Relaxed structures from a DFT study of these cases:
- the reaction O-H* + MoO2Cl2 → O-MoO2Cl* + HCl at a full inhibitor layer of butylphosphonic acid (bound by BuPO3H2 + OH* → PC4H10O3* + H2O; 5.4 per nm²), less one molecule per cell, on amorphous Al2O3 with 7.2 OH per nm²
- MoO2Cl2 adsorbed on a full inhibitor layer of butylphosphonic acid (bound by BuPO3H2 + OH* → PC4H10O3* + H2O; 5.4 per nm²), less one molecule per cell, on amorphous Al2O3 with 7.2 OH per nm²
- the reaction [C4H9O3P]H* + MoO2Cl2 → [C4H9O3P]MoO2Cl* + HCl at a full inhibitor layer of butylphosphonic acid (bound by BuPO3H2 + OH* → PC4H10O3* + H2O; 5.4 per nm²), less one molecule per cell, on amorphous Al2O3 with 7.2 OH per nm²
- the reaction O-H* + MoO2Cl2 → O-MoO2Cl* + HCl at a full inhibitor layer of butylphosphonic acid (bound by BuPO3H2 + OH* → PC4H10O3* + H2O; 5.4 per nm²) on amorphous Al2O3 with 7.2 OH per nm²
- the reaction [C4H9O3P]H* + MoO2Cl2 → [C4H9O3P]MoOCl2(OH)* at a full inhibitor layer of butylphosphonic acid (bound by BuPO3H2 + OH* → PC4H10O3* + H2O; 5.4 per nm²) on amorphous Al2O3 with 7.2 OH per nm²
- MoO2Cl2 adsorbed on a full inhibitor layer of butylphosphonic acid (bound by BuPO3H2 + OH* → PC4H10O3* + H2O; 5.4 per nm²) on amorphous Al2O3 with 7.2 OH per nm²

They can include metastable forms and reference structures, such as a clean host or a free molecule. Learned potentials proposed many of the starting structures, and made any amorphous part.

A slab (Al36C24H68O73P6), relaxed in r2SCAN+rVV10 with the first 52 atoms held:
207
Lattice="10.3634 0 0 -0.0736 10.699 0 0 0 32.5" pbc="T T F"
H 0.559 4.656 6
H 9.607 0.713 6.199
H 5.632 10.403 6.731
O 0.467 5.129 6.829
O 9.748 10.666 6.761
H 9.216 6.821 7.071
O 5.081 10.394 7.52
H 5.85 3.325 7.611
H 1.074 0.032 7.696
O 8.667 6.339 7.703
O 9.895 2.857 7.856
O 7.309 9.059 7.923
O 7.394 1.112 8.008
O 5.21 2.731 8.013
O 2.407 3.369 8.13
Al 9.449 4.684 8.081
Al 1.776 5.05 8.104
O 2.843 6.349 8.106
Al 8.641 10.293 8.097
O 1.708 0.529 8.281
Al 1.059 2.227 8.485
Al 5.694 1.061 8.626
O 7.882 4.029 8.639
O 9.609 8.793 8.656
Al 8.473 2.212 8.85
Al 5.698 9.097 8.78
Al 8.071 7.672 8.858
O 3.776 9.044 9.201
Al 3.864 3.176 9.336
O 0.419 4.942 9.326
O 9.387 0.712 9.424
Al 3.141 7.388 9.432
O 4.031 1.361 9.509
O 6.329 7.542 9.528
Al 2.936 10.63 9.5
O 5.972 10.427 9.972
Al 6.879 4.149 10.114
O 0.801 2.328 10.245
O 5.134 4.168 10.174
Al 10.305 8.272 10.16
O 1.593 7.613 10.329
O 9.011 7.104 10.36
O 7.605 2.534 10.503
O 2.728 4.054 10.619
Al 0.226 0.58 10.739
O 4.096 6.629 10.674
Al 0.954 4.024 10.781
O 1.936 10.629 10.955
O 7.274 5.504 11.122
Al 5.875 6.843 11.183
O 9.971 9.604 11.252
Al 4.009 4.947 11.604
Al 8.903 5.943 11.699
Al 5.876 10.206 11.69
O 10.038 4.532 11.93
Al 8.234 1.936 12.052
Al 1.987 7.282 12.098
O 6.257 8.463 12.148
O 4.412 0.15 12.348
O 9.89 1.36 12.251
O 7.176 0.535 12.498
O 4.612 3.432 12.626
O 2.465 5.63 12.597
Al 2.54 10.351 12.644
O 5.234 5.897 12.655
O 0.298 7.465 12.671
Al 10.083 9.161 12.911
Al 4.163 1.797 13.108
O 2.77 8.556 13.092
O 7.762 3.226 13.219
O 2.477 1.462 13.291
O 8.591 5.997 13.446
O 0.892 10.287 13.468
Al 6.067 3.523 13.71
Al 0.735 1.346 13.785
Al 9.46 4.385 13.824
Al 6.997 8.44 13.786
O 8.715 8.645 13.848
Al 6.884 0.72 14.263
O 5.544 1.857 14.273
O 10.285 2.819 14.349
Al 2.113 5.369 14.313
Al 4.994 6.093 14.357
Al 9.762 7.029 14.422
O 0.416 5.498 14.584
O 6.207 9.808 14.617
O 6.166 7.305 14.844
O 3.344 6.617 14.883
O 5.774 4.644 15.012
Al 2.595 8.282 15.038
O 8.34 0.986 15.094
O 2.818 3.966 15.094
O 0.801 8.134 15.12
O 3.498 9.947 15.25
Al 9.032 2.476 15.598
O 8.574 4.168 15.57
H 2.858 10.614 15.585
O 1.142 0.804 15.664
H 6.58 6.907 15.702
O 8.936 7.223 16.043
H 0.482 8.405 15.993
Al 5.144 9.79 16.009
H 8.955 10.423 16.147
H 8.99 4.616 16.369
P 3.107 3.771 16.598
O 3.207 2.227 16.791
O 6.687 2.68 16.816
O 5.957 0.35 16.907
P 0.317 0.749 16.934
Al 6.167 4.439 16.857
O 6.905 6.103 16.884
O 9.613 10.21 16.864
O 2.558 8.24 16.962
O 9.851 2.035 17.104
O 4.391 4.401 17.093
O 5.007 8.517 17.175
H 0.847 3.998 17.331
P 8.362 6.556 17.303
H 1.734 5.52 17.364
H 3.874 2.046 17.563
C 1.803 4.45 17.594
P 6.2 1.582 17.79
O 9.178 5.408 17.802
P 3.725 8.065 17.953
H 7.652 8.684 18.012
H 2.248 0.843 18.268
C 1.235 0.477 18.426
H 8.191 0.54 18.519
O 4.909 1.884 18.543
O 3.878 6.67 18.478
C 8.106 7.837 18.534
H 1.214 10.094 18.536
O 6.537 4.307 18.693
H 10.275 7.93 18.762
C 7.456 1.184 19.005
C 2.156 4.26 19.069
H 7.969 2.12 19.246
H 3.161 4.639 19.232
H 7.343 7.457 19.222
H 3.846 10.156 19.199
H 2.188 3.194 19.307
C 9.373 8.254 19.298
H 9.423 9.345 19.331
H 0.331 2.167 19.436
H 4.732 6.296 19.433
C 3.503 9.136 19.406
H 2.427 9.187 19.575
C 0.611 1.134 19.662
H 1.061 5.994 19.656
H 4.905 2.823 19.804
H 10.045 0.621 19.91
H 0.238 4.503 20.036
C 1.226 4.979 20.032
H 6.4 10.237 20.012
P 6.055 4.596 20.088
O 5.403 5.974 20.239
C 6.881 0.524 20.264
H 5.218 8.424 20.54
H 6.042 1.117 20.636
H 2.439 1.697 20.649
O 5.047 3.482 20.554
H 8.287 4.964 20.675
H 9.42 6.619 20.682
C 9.408 7.711 20.721
C 4.139 8.553 20.671
H 3.744 7.546 20.807
C 1.547 1.097 20.862
H 1.907 0.078 20.999
H 1.178 7.883 21.063
H 8.622 10.393 21.078
C 7.434 4.551 21.223
H 8.477 7.994 21.23
C 7.911 0.392 21.379
H 7.661 3.497 21.411
C 1.832 5.028 21.429
H 2.742 5.634 21.427
H 8.405 1.359 21.519
C 0.239 8.21 21.517
H 0.25 9.302 21.561
H 2.121 4.032 21.77
H 4.375 10.299 21.932
H 0.396 2.541 22.008
C 3.878 9.324 21.959
C 0.887 1.574 22.148
H 2.809 9.525 22.059
H 1.143 5.45 22.164
H 6.963 6.345 22.304
H 0.13 0.865 22.489
C 7.205 5.302 22.532
H 0.227 7.838 22.545
H 6.79 9.637 22.591
C 7.239 10.626 22.696
H 1.62 1.688 22.949
H 9.3 5.59 22.885
H 6.53 0.609 23.038
H 6.331 4.894 23.052
H 5.354 8.167 23.071
C 4.323 8.514 23.173
H 3.698 7.624 23.283
C 8.422 5.252 23.447
H 7.999 10.565 23.478
H 8.624 4.214 23.732
H 4.253 9.094 24.095
H 8.074 7.158 24.413
C 8.244 6.114 24.689
H 7.383 5.785 25.275
H 9.122 6.077 25.335

A slab (Al36C24Cl2H68MoO75P6), relaxed in r2SCAN+rVV10 with the first 52 atoms held:
212
Lattice="10.3634 0 0 -0.0736 10.699 0 0 0 35" pbc="T T F"
H 0.559 4.656 6
H 9.607 0.713 6.199
H 5.632 10.403 6.731
O 0.467 5.129 6.829
O 9.748 10.666 6.761
H 9.216 6.821 7.071
O 5.081 10.394 7.52
H 5.85 3.325 7.611
H 1.074 0.032 7.696
O 8.667 6.339 7.703
O 9.895 2.857 7.856
O 7.309 9.059 7.923
O 7.394 1.112 8.008
O 5.21 2.731 8.013
O 2.407 3.369 8.13
Al 9.449 4.684 8.081
Al 1.776 5.05 8.104
O 2.843 6.349 8.106
Al 8.641 10.293 8.097
O 1.708 0.529 8.281
Al 1.059 2.227 8.485
Al 5.694 1.061 8.626
O 7.882 4.029 8.639
O 9.609 8.793 8.656
Al 8.473 2.212 8.85
Al 5.698 9.097 8.78
Al 8.071 7.672 8.858
O 3.776 9.044 9.201
Al 3.864 3.176 9.336
O 0.419 4.942 9.326
O 9.387 0.712 9.424
Al 3.141 7.388 9.432
O 4.031 1.361 9.509
O 6.329 7.542 9.528
Al 2.936 10.63 9.5
O 5.972 10.427 9.972
Al 6.879 4.149 10.114
O 0.801 2.328 10.245
O 5.134 4.168 10.174
Al 10.305 8.272 10.16
O 1.593 7.613 10.329
O 9.011 7.104 10.36
O 7.605 2.534 10.503
O 2.728 4.054 10.619
Al 0.226 0.58 10.739
O 4.096 6.629 10.674
Al 0.954 4.024 10.781
O 1.936 10.629 10.955
O 7.274 5.504 11.122
Al 5.875 6.843 11.183
O 9.971 9.604 11.252
Al 4.009 4.947 11.604
Al 8.899 5.939 11.689
Al 5.877 10.208 11.692
O 10.034 4.53 11.923
Al 8.229 1.939 12.056
Al 1.991 7.291 12.101
O 6.259 8.466 12.155
O 9.884 1.354 12.251
O 4.415 0.152 12.354
O 7.172 0.537 12.51
O 4.611 3.442 12.637
O 2.458 5.631 12.578
Al 2.542 10.347 12.648
O 5.237 5.899 12.655
O 0.304 7.479 12.682
Al 10.077 9.171 12.914
Al 4.164 1.803 13.108
O 2.775 8.558 13.101
O 7.754 3.23 13.222
O 2.48 1.461 13.287
O 8.59 6.005 13.429
O 0.891 10.289 13.475
Al 6.063 3.533 13.739
Al 0.743 1.349 13.78
Al 9.455 4.392 13.813
Al 6.993 8.446 13.798
O 8.713 8.654 13.858
Al 6.87 0.727 14.274
O 5.535 1.865 14.283
O 10.286 2.821 14.329
Al 2.106 5.361 14.29
Al 4.991 6.088 14.357
Al 9.767 7.026 14.407
O 0.415 5.497 14.561
O 6.202 9.813 14.639
O 6.151 7.31 14.849
O 3.338 6.594 14.868
O 5.751 4.65 15.042
O 8.311 1.014 15.122
O 2.758 3.941 15.079
O 0.808 8.124 15.149
Al 2.603 8.253 15.068
O 3.474 9.926 15.292
O 8.58 4.179 15.546
Al 9.045 2.496 15.583
H 2.823 10.603 15.591
O 1.161 0.818 15.673
H 6.548 6.924 15.713
O 8.921 7.138 16.003
H 0.481 8.387 16.021
Al 5.132 9.821 16.029
H 8.948 10.484 16.128
H 8.959 4.628 16.351
P 3.038 3.781 16.586
O 3.181 2.241 16.788
O 9.607 10.246 16.84
O 5.898 0.45 16.864
P 0.32 0.775 16.935
O 6.646 2.777 16.908
O 6.857 6.118 16.927
Al 6.06 4.498 16.951
O 2.616 8.124 16.988
O 9.864 2.07 17.086
O 4.291 4.469 17.07
O 5.041 8.567 17.216
P 8.331 6.564 17.298
H 0.776 4.012 17.358
H 1.692 5.518 17.398
H 3.815 2.072 17.572
C 1.745 4.442 17.603
H 7.848 8.8 17.749
P 6.172 1.625 17.812
O 9.098 5.412 17.862
P 3.774 8.086 18.004
H 8.258 0.759 18.396
H 2.169 0.939 18.386
C 8.134 7.964 18.39
C 1.173 0.509 18.464
O 4.87 1.908 18.57
O 4.027 6.742 18.633
H 1.206 10.127 18.552
H 10.294 7.955 18.716
O 6.269 4.354 18.835
C 7.432 1.164 18.979
H 7.285 7.752 19.042
H 3.617 10.264 18.965
C 2.131 4.216 19.068
H 3.159 4.55 19.216
C 9.378 8.284 19.225
H 2.114 3.145 19.299
C 3.461 9.252 19.346
H 9.462 9.366 19.334
H 7.791 2.095 19.428
H 0.232 2.154 19.498
H 4.983 6.607 19.492
H 2.398 9.16 19.578
H 6.714 9.894 19.558
H 9.81 0.623 19.743
C 0.425 1.091 19.668
H 1.215 6.018 19.742
H 4.547 1.889 19.877
C 6.933 0.169 20.03
H 0.215 4.601 19.977
C 1.245 4.965 20.045
P 6.193 4.92 20.227
O 5.816 6.404 20.232
H 5.955 0.48 20.385
H 9.305 6.548 20.437
H 8.532 4.93 20.484
H 5.24 8.641 20.457
C 9.268 7.625 20.59
C 4.244 9.035 20.653
H 2.149 1.417 20.877
O 4.225 1.807 20.897
C 1.188 0.914 20.973
H 8.277 7.847 20.993
H 8.704 10.251 20.968
O 5.104 4.175 21.089
C 7.702 4.623 21.123
H 4.381 10.012 21.123
H 1.356 10.557 21.13
C 7.846 0.043 21.245
H 7.781 3.534 21.212
H 3.226 7.208 21.154
H 0.962 7.777 21.198
C 1.797 4.844 21.454
H 2.834 5.177 21.48
H 8.116 1.047 21.579
C -0.026 8.02 21.585
C 3.518 8.14 21.646
H 1.77 3.806 21.801
H -0.049 9.089 21.806
H 10.303 2.405 21.942
H 2.595 8.647 21.939
H 6.86 8.969 22.112
C 0.436 1.461 22.183
H 1.248 5.444 22.181
Mo 4.793 2.725 22.347
H 7.853 6.34 22.419
C 7.148 9.98 22.403
H 10.033 0.771 22.535
C 7.73 5.259 22.514
H 10.217 7.487 22.532
O 6.387 2.345 22.654
H 5.227 7.272 22.657
H 6.252 10.478 22.776
H 9.793 4.784 22.877
C 4.325 7.838 22.898
H 1.114 1.646 23.017
H 6.768 5.112 23.014
H 7.851 9.898 23.236
C 8.834 4.686 23.393
H 4.622 8.759 23.404
H 8.664 3.612 23.524
H 3.738 7.245 23.601
Cl 3.762 1.134 23.68
Cl 4.138 4.324 23.877
H 9.086 6.442 24.642
C 8.9 5.37 24.751
H 7.957 5.254 25.291
H 9.695 4.954 25.37

A slab (Al36C20Cl2H59MoO73P5), relaxed in r2SCAN+rVV10 with the first 52 atoms held:
196
Lattice="10.3634 0 0 -0.0736 10.699 0 0 0 32.5" pbc="T T F"
H 0.559 4.656 6
H 9.607 0.713 6.199
H 5.632 10.403 6.731
O 0.467 5.129 6.829
O 9.748 10.666 6.761
H 9.216 6.821 7.071
O 5.081 10.394 7.52
H 5.85 3.325 7.611
H 1.074 0.032 7.696
O 8.667 6.339 7.703
O 9.895 2.857 7.856
O 7.309 9.059 7.923
O 7.394 1.112 8.008
O 5.21 2.731 8.013
O 2.407 3.369 8.13
Al 9.449 4.684 8.081
Al 1.776 5.05 8.104
O 2.843 6.349 8.106
Al 8.641 10.293 8.097
O 1.708 0.529 8.281
Al 1.059 2.227 8.485
Al 5.694 1.061 8.626
O 7.882 4.029 8.639
O 9.609 8.793 8.656
Al 8.473 2.212 8.85
Al 5.698 9.097 8.78
Al 8.071 7.672 8.858
O 3.776 9.044 9.201
Al 3.864 3.176 9.336
O 0.419 4.942 9.326
O 9.387 0.712 9.424
Al 3.141 7.388 9.432
O 4.031 1.361 9.509
O 6.329 7.542 9.528
Al 2.936 10.63 9.5
O 5.972 10.427 9.972
Al 6.879 4.149 10.114
O 0.801 2.328 10.245
O 5.134 4.168 10.174
Al 10.305 8.272 10.16
O 1.593 7.613 10.329
O 9.011 7.104 10.36
O 7.605 2.534 10.503
O 2.728 4.054 10.619
Al 0.226 0.58 10.739
O 4.096 6.629 10.674
Al 0.954 4.024 10.781
O 1.936 10.629 10.955
O 7.274 5.504 11.122
Al 5.875 6.843 11.183
O 9.971 9.604 11.252
Al 4.009 4.947 11.604
Al 8.905 5.936 11.71
Al 5.873 10.247 11.701
O 10.022 4.506 11.927
Al 8.218 1.956 12.066
Al 1.978 7.243 12.083
O 6.229 8.518 12.198
O 9.866 1.346 12.264
O 4.417 0.198 12.366
O 7.159 0.562 12.572
O 2.432 5.578 12.568
O 5.263 5.903 12.639
Al 2.558 10.35 12.629
O 4.585 3.481 12.661
O 0.283 7.44 12.658
Al 10.08 9.138 12.903
O 2.788 8.539 13.024
Al 4.138 1.842 13.138
O 7.729 3.251 13.213
O 2.464 1.457 13.331
O 0.915 10.254 13.404
O 8.594 5.975 13.461
Al 0.718 1.286 13.786
Al 6.051 3.6 13.754
Al 9.436 4.348 13.848
Al 6.978 8.58 13.841
O 8.704 8.669 13.848
Al 6.839 0.829 14.334
O 5.501 1.95 14.315
Al 2.123 5.287 14.308
Al 5.009 6.18 14.316
O 10.314 2.771 14.372
Al 9.778 6.997 14.412
O 0.426 5.459 14.571
O 3.337 6.581 14.724
O 6.196 9.918 14.774
O 6.188 7.37 14.852
Al 2.615 8.234 14.919
O 5.723 4.75 15.053
O 0.83 8.125 15.069
O 2.777 3.921 15.203
O 3.413 9.916 15.215
O 8.178 1.145 15.32
H 2.722 10.541 15.531
O 0.908 0.547 15.624
O 8.583 4.104 15.564
Al 9.181 2.479 15.716
H 6.625 7.062 15.713
H 0.516 8.324 15.962
O 9.033 7.249 16.053
Al 5.017 9.955 16.097
H 8.641 10.561 16.293
H 8.926 4.607 16.379
P 3.078 3.44 16.64
O 2.934 1.894 16.68
H 3.878 1.468 16.813
O 2.763 7.962 16.787
O 5.144 0.775 16.892
Al 5.808 4.891 16.879
O 9.304 10.195 16.946
P 0.205 0.53 16.969
O 7.035 6.232 17.006
O 4.49 3.691 17.101
O 9.981 1.943 17.221
O 4.54 6.193 17.226
O 5.122 8.639 17.226
P 8.535 6.55 17.327
H 0.935 3.831 17.612
H 1.946 5.255 17.626
P 4.028 7.585 17.565
H 5.531 1.017 17.743
O 9.329 5.325 17.677
O 6.868 3.732 17.817
C 1.951 4.175 17.806
H 1.205 9.56 18.181
H 2.175 0.369 18.296
C 1.101 10.641 18.34
H 7.648 8.33 18.643
H 9.396 8.374 18.572
C 8.544 7.703 18.705
H 8.793 2.197 19.202
P 6.765 3.274 19.25
C 2.377 3.853 19.245
C 3.621 7.628 19.293
O 5.902 2.011 19.413
H 2.444 2.764 19.368
H 3.386 4.239 19.425
H 2.879 6.83 19.414
H 8.948 3.899 19.537
H 3.115 8.572 19.501
H 9.803 0.035 19.655
O 4.167 0.067 19.663
C 0.517 0.233 19.697
C 8.41 2.996 19.844
H 5.51 6.703 19.813
H 0.628 1.301 19.915
H 0.397 4.113 20.011
O 6.056 4.447 20.038
H 9.609 6.483 20.111
C 8.647 7.003 20.063
H 1.412 5.51 20.223
H 7.88 6.227 20.158
C 4.796 7.408 20.244
C 1.411 4.415 20.279
H 5.333 8.349 20.38
H 0.852 9.045 20.637
O 6.635 10.468 20.692
Mo 5.271 0.642 20.812
H 5.614 4.1 20.848
C 1.064 10.106 20.82
H 2.151 10.208 20.785
H 9.076 8.901 20.959
C 8.526 7.993 21.217
C 8.618 2.666 21.323
H 7.486 8.309 21.314
H 9.625 2.252 21.427
H 3.841 5.895 21.407
H 7.945 1.864 21.643
C 4.311 6.869 21.584
C 1.729 3.967 21.697
H 1.678 2.878 21.783
H 9.201 4.63 21.934
H 2.736 4.257 21.996
H 3.52 7.521 21.972
Cl 5.071 2.621 22.185
H 7.503 4.305 22.181
H 6.24 6.126 22.227
C 0.567 10.508 22.201
C 8.497 3.858 22.259
H 9.839 10.496 22.256
H 1.032 4.395 22.419
H 0.975 0.818 22.456
H 10.082 7.151 22.476
C 9.032 7.457 22.548
C 5.417 6.73 22.617
Cl 4.287 10.294 22.659
H 8.458 6.589 22.875
H 5.827 7.706 22.885
H 0.953 9.835 22.968
H 8.959 8.214 23.331
H 5.054 6.256 23.531
C 8.764 3.472 23.706
H 9.753 3.019 23.815
H 8.026 2.747 24.055
H 8.719 4.34 24.366

A slab (Al36C20Cl2H59MoO73P5), relaxed in r2SCAN+rVV10 with the first 52 atoms held:
196
Lattice="10.3634 0 0 -0.0736 10.699 0 0 0 32.5" pbc="T T F"
H 0.559 4.656 6
H 9.607 0.713 6.199
H 5.632 10.403 6.731
O 0.467 5.129 6.829
O 9.748 10.666 6.761
H 9.216 6.821 7.071
O 5.081 10.394 7.52
H 5.85 3.325 7.611
H 1.074 0.032 7.696
O 8.667 6.339 7.703
O 9.895 2.857 7.856
O 7.309 9.059 7.923
O 7.394 1.112 8.008
O 5.21 2.731 8.013
O 2.407 3.369 8.13
Al 9.449 4.684 8.081
Al 1.776 5.05 8.104
O 2.843 6.349 8.106
Al 8.641 10.293 8.097
O 1.708 0.529 8.281
Al 1.059 2.227 8.485
Al 5.694 1.061 8.626
O 7.882 4.029 8.639
O 9.609 8.793 8.656
Al 8.473 2.212 8.85
Al 5.698 9.097 8.78
Al 8.071 7.672 8.858
O 3.776 9.044 9.201
Al 3.864 3.176 9.336
O 0.419 4.942 9.326
O 9.387 0.712 9.424
Al 3.141 7.388 9.432
O 4.031 1.361 9.509
O 6.329 7.542 9.528
Al 2.936 10.63 9.5
O 5.972 10.427 9.972
Al 6.879 4.149 10.114
O 0.801 2.328 10.245
O 5.134 4.168 10.174
Al 10.305 8.272 10.16
O 1.593 7.613 10.329
O 9.011 7.104 10.36
O 7.605 2.534 10.503
O 2.728 4.054 10.619
Al 0.226 0.58 10.739
O 4.096 6.629 10.674
Al 0.954 4.024 10.781
O 1.936 10.629 10.955
O 7.274 5.504 11.122
Al 5.875 6.843 11.183
O 9.971 9.604 11.252
Al 4.009 4.947 11.604
Al 8.899 5.913 11.695
Al 5.804 10.239 11.697
O 10.056 4.503 11.934
Al 8.157 1.959 12.1
Al 2.017 7.276 12.088
O 6.21 8.514 12.198
O 9.825 1.378 12.26
O 4.344 0.193 12.381
O 2.482 5.605 12.536
O 7.094 0.539 12.551
O 5.279 5.877 12.626
O 0.319 7.481 12.648
O 4.538 3.437 12.652
Al 2.474 10.377 12.66
Al 10.066 9.166 12.902
O 2.758 8.584 13.072
Al 4.048 1.825 13.161
O 7.621 3.209 13.264
O 2.36 1.485 13.358
O 8.699 5.938 13.463
O 0.834 10.31 13.463
Al 0.556 1.351 13.822
Al 5.962 3.513 13.781
Al 9.665 4.419 13.828
Al 7 8.564 13.822
O 8.725 8.623 13.846
Al 6.781 0.789 14.307
Al 2.297 5.275 14.271
Al 5.098 6.122 14.323
Al 9.909 7.022 14.328
O 5.399 1.86 14.358
O 10.121 2.828 14.468
O 0.618 5.507 14.489
O 3.44 6.588 14.686
O 6.306 7.29 14.803
O 6.244 9.859 14.82
Al 2.663 8.195 14.984
O 8.22 1.131 15.122
O 2.923 3.844 15.088
O 5.664 4.656 15.053
O 0.868 8.171 15.084
O 3.554 9.801 15.367
H 6.727 6.926 15.644
O 0.862 0.758 15.687
H 2.99 10.525 15.683
O 9.023 4.503 15.849
Al 8.75 2.663 15.855
H 8.626 10.595 15.909
O 9.182 6.988 15.981
H 0.537 8.346 15.975
H 2.011 1.397 16.066
Al 5.164 9.729 16.22
O 2.949 1.69 16.396
P 3.158 3.232 16.49
O 9.253 10.123 16.569
O 7.154 3.106 16.687
P 8.637 5.762 16.687
O 7.118 5.905 16.776
O 2.75 7.74 16.801
P 10.326 0.559 16.942
O 4.555 3.296 17.047
Al 5.875 4.552 16.979
O 5.15 8.264 17.128
O 9.66 1.91 17.24
O 4.496 5.879 17.212
H 0.972 3.579 17.316
O 5.586 0.259 17.42
H 5.134 1.118 17.42
H 6.953 2.443 17.371
H 1.976 5.031 17.435
C 1.962 3.948 17.602
P 4.017 7.28 17.554
H 1.969 0.193 18.168
H 0.753 9.567 18.27
C 0.839 10.659 18.324
H 10.308 5.627 18.385
C 9.232 5.786 18.361
H 7.928 7.533 18.478
H 9.62 7.878 18.726
O 6.242 4.482 18.832
O 7.896 10.459 18.821
H 8.752 4.955 18.88
C 2.329 3.592 19.038
C 8.832 7.158 18.966
H 2.444 2.508 19.121
O 6.537 2.024 19.158
H 3.315 4.003 19.247
H 2.484 7.104 19.273
C 3.537 7.415 19.278
H 3.544 8.483 19.517
Mo 6.361 10.63 19.496
O 5.854 9.029 19.614
C 0.466 0.463 19.71
H 9.788 0.789 19.691
P 6.314 3.366 19.854
H 0.351 3.686 19.883
Cl 3.97 0.575 20
H 1.068 1.333 19.974
H 1.273 5.175 20.015
C 1.352 4.086 20.088
H 4.197 5.538 20.063
H 5.375 6.815 20.231
C 4.309 6.593 20.305
C 8.566 7.162 20.469
H 4.52 2.425 20.572
H 10.186 9.299 20.56
O 4.992 3.29 20.705
H 8.255 4.469 20.705
H 7.688 6.54 20.676
H 8.268 8.179 20.74
H 1.551 9.621 20.661
C 0.561 10.079 20.765
H 8.251 2.742 21.019
C 7.633 3.645 21.053
H 0.287 7.26 21.079
H 9.943 5.659 21.235
C 9.734 6.724 21.339
C 1.791 3.711 21.498
H 1.908 2.63 21.596
Cl 6.984 0.294 21.709
H 2.752 4.166 21.739
C 3.83 6.837 21.735
H 3.811 9.021 21.713
H 2.74 6.712 21.777
H 1.063 4.036 22.244
C 0.386 10.598 22.183
H 9.87 0.421 22.294
C 4.22 8.196 22.3
H 5.306 8.318 22.303
H 1.263 0.592 22.445
H 4.244 6.047 22.372
H 9.529 6.916 22.394
C 7.178 3.9 22.491
H 6.661 4.865 22.551
H 6.446 3.143 22.781
H 0.405 9.781 22.908
H 9.088 4.623 23.18
H 3.865 8.312 23.326
H 8.846 2.9 23.392
C 8.346 3.873 23.469
C 7.899 4.115 24.904
H 7.414 5.088 25.003
H 7.183 3.354 25.223
H 8.743 4.09 25.595
